Relaxed structures: P63/mmc Mg(10-10) on P21/m Zn3Mo2O9(001)

10 cells of Mg(10-10) on 3 of Zn3Mo2O9(001), with [1-21-1] along [1-10]; the film is strained by +3.9% and −3.9% in the plane and +0.1% along its normal. The learned potential PET-MAD placed the film on the substrate, for up to three pairs of terminations. DFT then relaxed up to 6 Å on each side of the interface, with the rest of the substrate held and the rest of the film rigid, and the same atoms of each slab alone.

The strained slab of P63/mmc Mg(10-10) alone (Mg100), relaxed in r2SCAN+rVV10:
100
Lattice="7.0909 7.7214 0 -14.1818 7.7214 0 0 0 25.6" pbc="T T F"
Mg 1.054 3.461 6.929
Mg -3.91 5.005 6.929
Mg -8.874 6.55 6.929
Mg 1.763 6.549 6.929
Mg -13.837 8.094 6.929
Mg -3.201 8.094 6.929
Mg -8.165 9.638 6.929
Mg 2.472 9.638 6.929
Mg -2.492 11.182 6.929
Mg -7.455 12.727 6.929
Mg -1.784 2.69 7.736
Mg -6.747 4.235 7.736
Mg 3.889 4.235 7.736
Mg -1.074 5.779 7.736
Mg -6.038 7.323 7.736
Mg 4.598 7.323 7.736
Mg -11.002 8.867 7.736
Mg -0.365 8.867 7.736
Mg -5.329 10.412 7.736
Mg -4.62 13.5 7.736
Mg 0.696 1.919 9.623
Mg -4.267 3.464 9.623
Mg 1.405 5.008 9.623
Mg -3.558 6.552 9.623
Mg -8.522 8.097 9.623
Mg 2.115 8.096 9.623
Mg -2.849 9.641 9.623
Mg -7.813 11.185 9.623
Mg -2.14 12.729 9.623
Mg -7.103 14.274 9.623
Mg -1.432 4.238 10.509
Mg -6.396 5.782 10.509
Mg 4.24 5.782 10.509
Mg -11.359 7.327 10.509
Mg -0.723 7.327 10.509
Mg -5.687 8.871 10.509
Mg 4.95 8.871 10.509
Mg -10.65 10.415 10.509
Mg -0.014 10.415 10.509
Mg -4.978 11.959 10.509
Mg 0.338 0.376 12.337
Mg 1.047 3.465 12.337
Mg -3.916 5.009 12.337
Mg -8.88 6.554 12.337
Mg 1.756 6.554 12.337
Mg -3.207 8.098 12.337
Mg -8.171 9.642 12.337
Mg 2.465 9.642 12.337
Mg -2.498 11.186 12.337
Mg -7.462 12.731 12.337
Mg -1.789 2.692 13.261
Mg -6.753 4.236 13.261
Mg 3.883 4.236 13.261
Mg -1.08 5.78 13.261
Mg -6.044 7.324 13.261
Mg 4.593 7.324 13.261
Mg -11.007 8.869 13.261
Mg -0.371 8.869 13.261
Mg -5.335 10.413 13.261
Mg -4.626 13.501 13.261
Mg 0.696 1.921 15.09
Mg -4.268 3.465 15.09
Mg 1.405 5.01 15.09
Mg -3.559 6.554 15.09
Mg -8.523 8.098 15.09
Mg 2.114 8.098 15.09
Mg -2.85 9.643 15.09
Mg -7.813 11.187 15.09
Mg -2.141 12.731 15.09
Mg -7.104 14.275 15.09
Mg -1.432 4.235 15.976
Mg -6.396 5.779 15.976
Mg 4.24 5.779 15.976
Mg -11.36 7.323 15.976
Mg -0.723 7.323 15.976
Mg -5.687 8.867 15.976
Mg 4.949 8.867 15.976
Mg -10.651 10.412 15.976
Mg -0.014 10.412 15.976
Mg -4.978 11.956 15.976
Mg 0.341 0.372 17.863
Mg 1.05 3.461 17.863
Mg -3.913 5.005 17.863
Mg -8.877 6.549 17.863
Mg 1.759 6.549 17.863
Mg -3.204 8.093 17.863
Mg -8.168 9.638 17.863
Mg 2.468 9.638 17.863
Mg -2.495 11.182 17.863
Mg -7.459 12.726 17.863
Mg -1.786 2.688 18.671
Mg -6.749 4.232 18.671
Mg 3.887 4.232 18.671
Mg -1.077 5.776 18.671
Mg -6.04 7.321 18.671
Mg 4.596 7.321 18.671
Mg -11.004 8.865 18.671
Mg -0.367 8.865 18.671
Mg -5.331 10.409 18.671
Mg -4.622 13.498 18.671

The interface (Mg100Mo36O162Zn54), relaxed in r2SCAN+rVV10:
352
Lattice="7.0909 7.7214 0 -14.1818 7.7214 0 0 0 48" pbc="T T F"
O -5.317 5.267 6.692
O 1.774 5.267 6.692
O -5.317 12.989 6.692
O -1.781 1.805 6.754
O -8.872 9.526 6.754
O -1.781 9.526 6.754
O -1.771 4.227 8.196
O -8.862 11.948 8.196
O -1.771 11.948 8.196
Mo -1.774 2.444 8.311
Mo -5.318 5.643 8.33
Mo 1.773 5.643 8.33
Mo -8.865 10.166 8.311
Mo -1.774 10.166 8.311
Mo -5.318 13.365 8.33
O -10.874 6.542 8.737
O -6.851 6.542 8.737
O -3.783 6.542 8.737
O 0.24 6.542 8.737
O 3.308 6.542 8.737
O -6.851 14.264 8.737
Zn -8.864 5.953 8.907
Zn -1.774 5.953 8.907
Zn 5.317 5.953 8.907
O -3.289 1.856 9.134
O -0.256 1.854 9.128
O -10.379 9.577 9.134
O -7.347 9.576 9.128
O -3.289 9.577 9.134
O -0.256 9.576 9.128
O -5.318 4.128 9.268
O 1.773 4.128 9.268
O -5.318 11.849 9.268
Zn 1.772 2.271 9.372
Zn -5.319 9.992 9.372
Zn 1.772 9.992 9.372
Zn -0.015 0.112 10.437
Zn -10.625 7.827 10.439
Zn -7.105 7.834 10.437
Zn -3.534 7.827 10.439
Zn -0.015 7.834 10.437
Zn 3.556 7.827 10.439
O -8.863 7.033 10.502
O -1.772 7.033 10.502
O 5.318 7.033 10.502
O -12.408 8.544 10.631
O -5.317 8.544 10.631
O 1.774 8.544 10.631
O -1.775 3.937 11.7
O -8.866 11.659 11.7
O -1.775 11.659 11.7
O -10.98 6.163 12.005
O -6.746 6.164 12.007
O -3.89 6.163 12.005
O 0.345 6.164 12.007
O 3.201 6.163 12.005
O -6.746 13.886 12.007
Zn -8.865 5.869 12.066
Zn -1.774 5.869 12.066
Zn 5.317 5.869 12.066
O -0.343 1.477 12.187
O -10.293 9.194 12.192
O -7.434 9.199 12.187
O -3.202 9.194 12.192
O -0.343 9.199 12.187
O 3.889 9.194 12.192
Zn -12.409 9.476 12.332
Zn -5.318 9.476 12.332
Zn 1.773 9.476 12.332
O -5.318 3.695 12.465
O 1.773 3.695 12.465
O -5.318 11.416 12.465
Mo -1.773 2.427 12.622
Mo -8.864 10.148 12.622
Mo -1.773 10.148 12.622
Mo -5.318 5.428 12.758
Mo 1.773 5.428 12.758
Mo -5.318 13.15 12.758
O -8.864 5.999 13.992
O -1.773 5.999 13.992
O 5.318 5.999 13.992
O -12.409 8.886 14.148
O -5.318 8.886 14.148
O 1.773 8.886 14.148
O -1.773 2.796 14.34
O -8.864 10.517 14.34
O -1.773 10.517 14.34
O -5.318 5.683 14.496
O 1.773 5.683 14.496
O -5.318 13.404 14.496
Mo -8.864 6.253 15.73
Mo -1.773 6.253 15.73
Mo 5.318 6.253 15.73
Mo -12.409 9.255 15.866
Mo -5.318 9.255 15.866
Mo 1.773 9.255 15.866
O -8.864 7.987 16.023
O -1.773 7.987 16.023
O 5.318 7.987 16.023
Zn -1.773 2.194 16.197
Zn -8.864 9.915 16.197
Zn -1.773 9.915 16.197
O -3.886 2.492 16.307
O 0.34 2.492 16.307
O -10.976 10.214 16.307
O -6.751 10.214 16.307
O -3.886 10.214 16.307
O 0.34 10.214 16.307
Zn -5.318 5.821 16.432
Zn 1.773 5.821 16.432
Zn -5.318 13.543 16.432
O -7.432 5.502 16.472
O -3.205 5.502 16.472
O -0.341 5.502 16.472
O 3.886 5.502 16.472
O -7.432 13.223 16.472
O -3.205 13.223 16.472
O -12.409 7.744 16.775
O -5.318 7.744 16.775
O 1.773 7.744 16.775
O -1.773 3.13 17.907
O -8.864 10.852 17.907
O -1.773 10.852 17.907
Zn -7.091 3.894 17.953
Zn -3.545 3.894 17.953
Zn 0 3.894 17.953
Zn 3.545 3.894 17.953
O -5.318 4.658 18
O 1.773 4.658 18
Zn -7.091 11.615 17.953
Zn -3.545 11.615 17.953
O -5.318 12.379 18
O -8.864 7.765 19.132
O -1.773 7.765 19.132
O 5.318 7.765 19.132
O -3.886 2.286 19.435
O 0.341 2.286 19.435
O -10.977 10.007 19.435
O -6.75 10.007 19.435
O -3.886 10.007 19.435
O 0.341 10.007 19.435
Zn -1.773 1.966 19.474
Zn -8.864 9.688 19.474
Zn -1.773 9.688 19.474
O -7.431 5.296 19.6
O -3.205 5.296 19.6
O -0.34 5.296 19.6
O 3.886 5.296 19.6
O -7.431 13.017 19.6
O -3.205 13.017 19.6
Zn -5.318 5.594 19.709
Zn 1.773 5.594 19.709
Zn -5.318 13.315 19.709
O -12.409 7.522 19.883
O -5.318 7.522 19.883
O 1.773 7.522 19.883
Mo -8.864 6.254 20.04
Mo -1.773 6.254 20.04
Mo 5.318 6.254 20.04
Mo -12.409 9.256 20.177
Mo -5.318 9.256 20.177
Mo 1.773 9.256 20.177
O -1.773 2.105 21.411
O -8.864 9.826 21.411
O -1.773 9.826 21.411
O -5.318 4.992 21.567
O 1.773 4.992 21.567
O -5.318 12.713 21.567
O -8.864 6.623 21.758
O -1.773 6.623 21.758
O 5.318 6.623 21.758
O -12.409 9.51 21.915
O -5.318 9.51 21.915
O 1.773 9.51 21.915
Mo -1.773 2.359 23.148
Mo -8.864 10.081 23.148
Mo -1.773 10.081 23.148
Mo -5.318 5.361 23.285
Mo 1.773 5.361 23.285
Mo -5.318 13.082 23.285
O -1.778 4.093 23.368
O -8.873 11.814 23.423
O -1.833 11.815 23.402
Zn -1.772 5.983 23.523
Zn -8.876 6.006 23.632
Zn 5.213 6.022 23.622
O -6.76 6.329 23.639
O -11.034 6.41 23.592
O -3.888 6.325 23.688
O 0.36 6.349 23.664
O 3.182 6.369 23.67
O -6.767 13.989 23.72
Zn 1.816 9.684 23.831
O -0.336 1.59 23.867
O -10.266 9.326 23.949
O -3.195 9.305 23.879
O 3.884 9.322 23.887
O -7.39 9.374 23.861
O -0.323 9.375 23.87
Zn -12.371 9.658 23.878
Zn -5.273 9.68 23.907
O -5.315 3.873 24.246
O 1.759 3.853 24.199
O -5.17 11.637 24.412
O -1.642 6.871 25.179
Zn -7.115 7.727 25.223
Zn -0.007 7.745 25.203
Zn -0.118 0.069 25.269
O -8.889 6.902 25.341
Zn -3.448 7.703 25.296
O 5.273 6.878 25.372
Zn -10.69 7.639 25.376
O -5.274 8.407 25.394
O -12.474 8.455 25.408
Zn 3.452 7.758 25.517
O 1.6 8.639 25.475
O -1.473 3.573 26.155
O 2.664 6.136 26.436
O -9.661 11.368 26.394
O -1.762 11.636 26.437
Zn -1.586 5.452 26.522
O -6.62 6.026 26.517
O -6.964 12.357 26.471
O -4.161 13.741 26.498
O -3.558 5.889 26.612
Mo -5.248 12.243 26.67
O -2.568 8.64 26.834
O -7.571 9.117 26.786
O 3.577 9.372 26.873
Zn -8.837 13.248 26.865
Mo -9.207 9.805 27.033
Zn 1.555 9.885 26.978
Zn -8.615 5.822 27.088
O -0.409 0.975 27.236
Zn -12.594 9.192 27.242
O -4.227 10.643 27.15
Mo -1.842 2.219 27.258
O 1.594 3.398 27.344
Zn -5.499 8.878 27.304
Mo -5.123 5.676 27.396
Mo -2.117 10.216 27.434
Mo 1.702 5.144 27.523
O -0.035 6.025 27.53
O -5.35 3.867 27.874
O -10.797 8.629 27.889
O -0.304 9.734 27.88
Mg -11.053 6.64 28.396
O -5.123 12.686 28.675
Mg 5.877 7.476 28.829
O -9.037 10.354 28.948
O -2.136 1.508 29.151
Mg -4.527 10.83 29.229
Mg -9.524 12.283 29.305
O -4.86 5.801 29.391
O -2.557 10.297 29.36
O 1.349 5.377 29.506
Mg -0.505 6.12 29.454
Mg 0.346 9.036 29.604
Mg -5.451 7.665 29.657
Mg -10.516 9.278 29.73
Mg -5.803 4.112 29.792
Mg -1.289 3.139 29.889
Mg -8.399 6.716 30.194
Mg -7.517 9.897 30.195
Mg -6.363 13.16 30.168
Mg 3.306 9.41 30.268
Mg -3.228 5.534 30.511
Mg 2.375 6.672 30.536
Mg -2.532 8.584 30.525
Mg 1.638 3.75 30.584
Mg -13.231 8.46 30.691
Mg -1.673 11.507 30.661
Mg 4.985 6.103 32.061
Mg -10.733 7.501 32.2
Mg -0.156 7.598 32.314
Mg -5.045 9.202 32.272
Mg -10.055 10.805 32.339
Mg -0.8 4.561 32.425
Mg -5.859 6.075 32.394
Mg 0.636 10.596 32.377
Mg -4.273 12.199 32.378
Mg -1.47 1.407 32.504
Mg -3.643 3.703 33.057
Mg -7.917 8.414 33.058
Mg -7.175 11.484 33.075
Mg 1.361 2.213 33.328
Mg -8.617 5.316 33.291
Mg 2.074 5.307 33.34
Mg -2.982 6.856 33.288
Mg 2.75 8.322 33.253
Mg -2.217 9.92 33.349
Mg -6.434 14.523 33.271
Mg -1.158 2.969 35.098
Mg -6.121 4.513 35.098
Mg -11.085 6.057 35.098
Mg -0.449 6.057 35.098
Mg -5.412 7.601 35.098
Mg 5.224 7.601 35.098
Mg -10.376 9.146 35.098
Mg 0.26 9.146 35.098
Mg -4.703 10.69 35.098
Mg -9.667 12.234 35.098
Mg -3.994 2.195 36.023
Mg 1.678 3.739 36.023
Mg -3.285 5.284 36.023
Mg -8.249 6.828 36.023
Mg 2.388 6.828 36.023
Mg -13.212 8.372 36.023
Mg -2.576 8.372 36.023
Mg -7.54 9.916 36.023
Mg -1.867 11.461 36.023
Mg -6.831 13.005 36.023
Mg -1.509 1.425 37.851
Mg -0.8 4.513 37.851
Mg -5.764 6.058 37.851
Mg 4.872 6.058 37.851
Mg -10.728 7.602 37.851
Mg -0.091 7.602 37.851
Mg -5.055 9.146 37.851
Mg -10.018 10.69 37.851
Mg 0.618 10.69 37.851
Mg -4.346 12.235 37.851
Mg 1.326 2.194 38.737
Mg -3.638 3.738 38.737
Mg -8.601 5.282 38.737
Mg 2.035 5.282 38.737
Mg -2.928 6.827 38.737
Mg -7.892 8.371 38.737
Mg 2.744 8.371 38.737
Mg -2.219 9.915 38.737
Mg -7.183 11.459 38.737
Mg -6.474 14.548 38.737
Mg -1.155 2.964 40.624
Mg -6.118 4.508 40.624
Mg -11.082 6.053 40.624
Mg -0.446 6.053 40.624
Mg -5.409 7.597 40.624
Mg 5.227 7.597 40.624
Mg -10.373 9.141 40.624
Mg 0.263 9.141 40.624
Mg -4.7 10.686 40.624
Mg -9.664 12.23 40.624
Mg -3.991 2.191 41.432
Mg 1.682 3.736 41.432
Mg -3.282 5.28 41.432
Mg -8.245 6.824 41.432
Mg 2.391 6.824 41.432
Mg -13.209 8.369 41.432
Mg -2.573 8.369 41.432
Mg -7.536 9.913 41.432
Mg -1.863 11.457 41.432
Mg -6.827 13.001 41.432

The interface (Mg100Mo36O162Zn54), relaxed in r2SCAN+rVV10:
352
Lattice="7.0909 7.7214 0 -14.1818 7.7214 0 0 0 48" pbc="T T F"
O -8.862 7.924 6.817
O -1.772 7.924 6.817
O 5.319 7.924 6.817
O -3.799 2.394 7.163
O 0.253 2.396 7.17
O -7.338 5.529 7.171
O -3.299 5.528 7.168
O -0.247 5.529 7.171
O 3.792 5.528 7.168
O -10.89 10.116 7.163
O -6.838 10.117 7.17
O -3.799 10.116 7.163
O 0.253 10.117 7.17
O -3.299 13.249 7.168
O -7.338 13.25 7.171
Zn -1.775 2.044 7.349
Zn -8.866 9.766 7.349
Zn -1.775 9.766 7.349
O -12.41 7.71 7.397
O -5.319 7.71 7.397
O 1.771 7.71 7.397
Zn -5.32 5.798 7.51
Zn 1.771 5.798 7.51
Zn -5.32 13.52 7.51
Mo -8.864 6.35 7.612
Mo -1.773 6.35 7.612
Mo 5.317 6.35 7.612
Mo -12.408 9.425 7.804
Mo -5.318 9.425 7.804
Mo 1.773 9.425 7.804
O -1.781 2.271 9.241
O -8.872 9.992 9.241
O -1.781 9.992 9.241
O -5.313 5.024 9.268
O 1.778 5.024 9.268
O -5.313 12.745 9.268
O -8.866 6.626 9.353
O -1.775 6.626 9.353
O 5.315 6.626 9.353
O -12.405 9.54 9.564
O -5.315 9.54 9.564
O 1.776 9.54 9.564
Mo -1.772 2.496 10.97
Mo -5.316 5.426 10.98
Mo 1.774 5.426 10.98
Mo -8.863 10.218 10.97
Mo -1.772 10.218 10.97
Mo -5.316 13.148 10.98
Zn -8.864 6.159 11.248
Zn -1.773 6.159 11.248
Zn 5.318 6.159 11.248
O -1.765 4.222 11.268
O -8.856 11.943 11.268
O -1.765 11.943 11.268
O -10.977 6.393 11.394
O -6.747 6.393 11.393
O -3.886 6.393 11.394
O 0.344 6.393 11.393
O 3.205 6.393 11.394
O -6.747 14.114 11.393
Zn 1.773 1.985 11.512
Zn -5.318 9.707 11.512
Zn 1.773 9.707 11.512
O -0.33 1.722 11.657
O -10.304 9.448 11.665
O -7.421 9.443 11.657
O -3.213 9.448 11.665
O -0.33 9.443 11.657
O 3.878 9.448 11.665
O -5.318 3.917 11.88
O 1.773 3.917 11.88
O -5.318 11.638 11.88
O -8.864 7.024 13.012
O -1.773 7.024 13.012
O 5.318 7.024 13.012
Zn 0 0.066 13.058
Zn -10.636 7.788 13.058
Zn -7.091 7.788 13.058
Zn -3.545 7.788 13.058
Zn 0 7.788 13.058
Zn 3.545 7.788 13.058
O -12.409 8.552 13.104
O -5.318 8.552 13.104
O 1.773 8.552 13.104
O -1.773 3.938 14.236
O -8.864 11.659 14.236
O -1.773 11.659 14.236
O -10.977 6.18 14.54
O -6.75 6.18 14.54
O -3.886 6.18 14.54
O 0.341 6.18 14.54
O 3.205 6.18 14.54
O -6.75 13.901 14.54
Zn -8.864 5.86 14.579
Zn -1.773 5.86 14.579
Zn 5.318 5.86 14.579
O -0.34 1.468 14.705
O -10.296 9.19 14.705
O -7.431 9.189 14.705
O -3.205 9.19 14.705
O -0.34 9.189 14.705
O 3.886 9.189 14.705
Zn -12.409 9.488 14.814
Zn -5.318 9.488 14.814
Zn 1.773 9.488 14.814
O -5.318 3.695 14.988
O 1.773 3.695 14.988
O -5.318 11.416 14.988
Mo -1.773 2.427 15.145
Mo -8.864 10.148 15.145
Mo -1.773 10.148 15.145
Mo -5.318 5.428 15.282
Mo 1.773 5.428 15.282
Mo -5.318 13.15 15.282
O -8.864 5.999 16.515
O -1.773 5.999 16.515
O 5.318 5.999 16.515
O -12.409 8.886 16.672
O -5.318 8.886 16.672
O 1.773 8.886 16.672
O -1.773 2.796 16.863
O -8.864 10.517 16.863
O -1.773 10.517 16.863
O -5.318 5.683 17.019
O 1.773 5.683 17.019
O -5.318 13.404 17.019
Mo -8.864 6.253 18.253
Mo -1.773 6.253 18.253
Mo 5.318 6.253 18.253
Mo -12.409 9.255 18.39
Mo -5.318 9.255 18.39
Mo 1.773 9.255 18.39
O -8.864 7.987 18.547
O -1.773 7.987 18.547
O 5.318 7.987 18.547
Zn -1.773 2.194 18.721
Zn -8.864 9.915 18.721
Zn -1.773 9.915 18.721
O -3.886 2.492 18.83
O 0.34 2.492 18.83
O -10.976 10.214 18.83
O -6.751 10.214 18.83
O -3.886 10.214 18.83
O 0.34 10.214 18.83
O -7.432 5.502 18.995
O -3.205 5.502 18.995
O -0.341 5.502 18.995
O 3.886 5.502 18.995
Zn -5.318 5.821 18.956
Zn 1.773 5.821 18.956
O -7.432 13.223 18.995
O -3.205 13.223 18.995
Zn -5.318 13.543 18.956
O -12.409 7.744 19.298
O -5.318 7.744 19.298
O 1.773 7.744 19.298
O -1.773 3.13 20.43
O -8.864 10.852 20.43
O -1.773 10.852 20.43
Zn -7.091 3.894 20.477
Zn -3.545 3.894 20.477
Zn 0 3.894 20.477
Zn 3.545 3.894 20.477
O -5.318 4.658 20.523
O 1.773 4.658 20.523
Zn -7.091 11.615 20.477
Zn -3.545 11.615 20.477
O -5.318 12.379 20.523
O -8.864 7.765 21.655
O -1.773 7.765 21.655
O 5.318 7.765 21.655
Zn -1.773 1.966 21.998
O -3.886 2.286 21.958
O 0.341 2.286 21.958
Zn -8.864 9.688 21.998
Zn -1.773 9.688 21.998
O -10.977 10.007 21.958
O -6.75 10.007 21.958
O -3.886 10.007 21.958
O 0.341 10.007 21.958
O -7.431 5.296 22.123
O -3.205 5.296 22.123
O -0.34 5.296 22.123
O 3.886 5.296 22.123
O -7.431 13.017 22.123
O -3.205 13.017 22.123
Zn -5.318 5.594 22.233
Zn 1.773 5.594 22.233
Zn -5.318 13.315 22.233
O -12.409 7.522 22.407
O -5.318 7.522 22.407
O 1.773 7.522 22.407
Mo -8.864 6.254 22.564
Mo -1.773 6.254 22.564
Mo 5.318 6.254 22.564
Mo -12.409 9.256 22.7
Mo -5.318 9.256 22.7
Mo 1.773 9.256 22.7
O 1.696 4.32 23.72
O -8.983 10.377 23.832
O -1.731 2.472 23.908
O -1.845 9.553 23.916
O -4.96 4.741 23.991
O -5.101 12.668 24.09
O -8.941 6.604 24.28
O -1.923 6.593 24.291
O 5.382 6.732 24.26
O 1.652 9.518 24.422
O -5.292 9.576 24.431
O -12.396 9.304 24.478
Mo 1.686 4.894 25.389
Mo -8.507 10.661 25.496
O -6.617 6.323 25.592
O -7.491 12.146 25.602
Mo -1.855 2.293 25.652
Mo -5.227 5.23 25.655
O 3.109 5.883 25.669
O 0.295 5.978 25.671
Mo -1.76 9.707 25.653
Mo -5.174 12.95 25.824
Zn -8.717 5.608 25.923
Zn -1.878 5.837 26.048
O -7.559 9.275 26.045
O -1.582 11.418 25.983
Zn -8.066 14.016 25.992
O 3.716 9.15 26.052
O -6.147 14.496 26.201
Zn -12.792 8.797 26.342
O -0.348 8.862 26.349
O -0.615 1.217 26.364
O -10.665 5.921 26.412
O -3.862 6.134 26.408
Zn 1.66 9.6 26.415
Zn -5.179 9.732 26.356
O -3.221 9.059 26.453
O 1.577 3.579 26.561
O -5.573 3.796 26.648
O -1.853 3.876 26.554
O -9.896 10.804 26.561
Zn 3.469 7.372 26.939
Zn -7.21 7.664 27.057
O -5.227 11.55 27.067
Zn 0.291 7.106 27.367
O 5.059 6.535 27.556
O -8.155 6.173 27.724
O 1.865 8.103 27.691
O -5.601 8.445 27.706
O -1.333 6.246 27.88
Mg -11.255 10.788 28.024
Zn -3.821 7.624 28.058
O -12.338 9.17 28.216
Zn -10.049 6.173 28.34
Zn 6.32 7.834 28.422
Mg -1.649 4.378 28.605
Mg -5.311 11.926 29.076
Mg 4.235 5.74 29.218
Mg -7.098 5.638 29.331
Mg -12.017 7.543 29.264
Mg -1.439 7.306 29.542
Mg -6.19 8.839 29.536
Mg -0.522 10.333 29.58
Mg 0.519 2.157 29.706
Mg 1.764 8.15 29.744
Mg -2.506 1.51 29.771
Mg -4.692 3.521 30.215
Mg 1.134 5.129 30.218
Mg -8.262 11.024 30.214
Mg -9.1 8.01 30.349
Mg -3.313 9.504 30.378
Mg -4.173 6.418 30.47
Mg -7.33 14.045 30.543
Mg -2.686 12.47 30.576
Mg 3.497 4.124 31.956
Mg 4.123 7.24 32.008
Mg -5.735 10.484 32.048
Mg -1.504 5.67 32.085
Mg -6.547 7.285 32.137
Mg -11.469 8.834 32.132
Mg -7.155 4.194 32.169
Mg -0.77 8.751 32.16
Mg -5.009 13.502 32.225
Mg -2.2 2.745 32.309
Mg 2.046 9.565 32.936
Mg -0.125 0.375 33.023
Mg 0.679 3.442 32.966
Mg 1.344 6.511 33.022
Mg -4.356 4.924 33.133
Mg -9.299 6.486 33.11
Mg -3.646 8.008 33.093
Mg -8.589 9.594 33.055
Mg -7.902 12.661 33.104
Mg -2.908 11.057 33.167
Mg -1.853 4.186 34.882
Mg -6.817 5.73 34.882
Mg 3.82 5.73 34.882
Mg -11.78 7.275 34.882
Mg -1.144 7.275 34.882
Mg -6.107 8.819 34.882
Mg 4.529 8.819 34.882
Mg -11.071 10.363 34.882
Mg -0.435 10.363 34.882
Mg -5.398 11.907 34.882
Mg 0.274 1.868 35.806
Mg -4.689 3.412 35.806
Mg 0.983 4.957 35.806
Mg -3.98 6.501 35.806
Mg -8.944 8.045 35.806
Mg 1.692 8.045 35.806
Mg -3.271 9.59 35.806
Mg -8.235 11.134 35.806
Mg -2.562 12.678 35.806
Mg -7.526 14.222 35.806
Mg -2.204 2.642 37.634
Mg -7.168 4.186 37.634
Mg 3.468 4.186 37.634
Mg -1.495 5.731 37.634
Mg -6.459 7.275 37.634
Mg 4.177 7.275 37.634
Mg -11.423 8.819 37.634
Mg -0.786 8.819 37.634
Mg -5.75 10.364 37.634
Mg -5.041 13.452 37.634
Mg -0.078 0.323 38.52
Mg 0.631 3.411 38.52
Mg -4.333 4.955 38.52
Mg -9.296 6.5 38.52
Mg 1.34 6.5 38.52
Mg -3.624 8.044 38.52
Mg -8.587 9.588 38.52
Mg 2.049 9.588 38.52
Mg -2.914 11.133 38.52
Mg -7.878 12.677 38.52
Mg -1.85 4.182 40.407
Mg -6.814 5.726 40.407
Mg 3.823 5.726 40.407
Mg -11.777 7.27 40.407
Mg -1.141 7.27 40.407
Mg -6.104 8.814 40.407
Mg 4.532 8.814 40.407
Mg -11.068 10.359 40.407
Mg -0.432 10.359 40.407
Mg -5.395 11.903 40.407
Mg 0.278 1.865 41.216
Mg -4.686 3.409 41.216
Mg 0.987 4.953 41.216
Mg -3.977 6.497 41.216
Mg -8.94 8.042 41.216
Mg 1.696 8.042 41.216
Mg -3.268 9.586 41.216
Mg -8.231 11.13 41.216
Mg -2.559 12.674 41.216
Mg -7.522 14.219 41.216
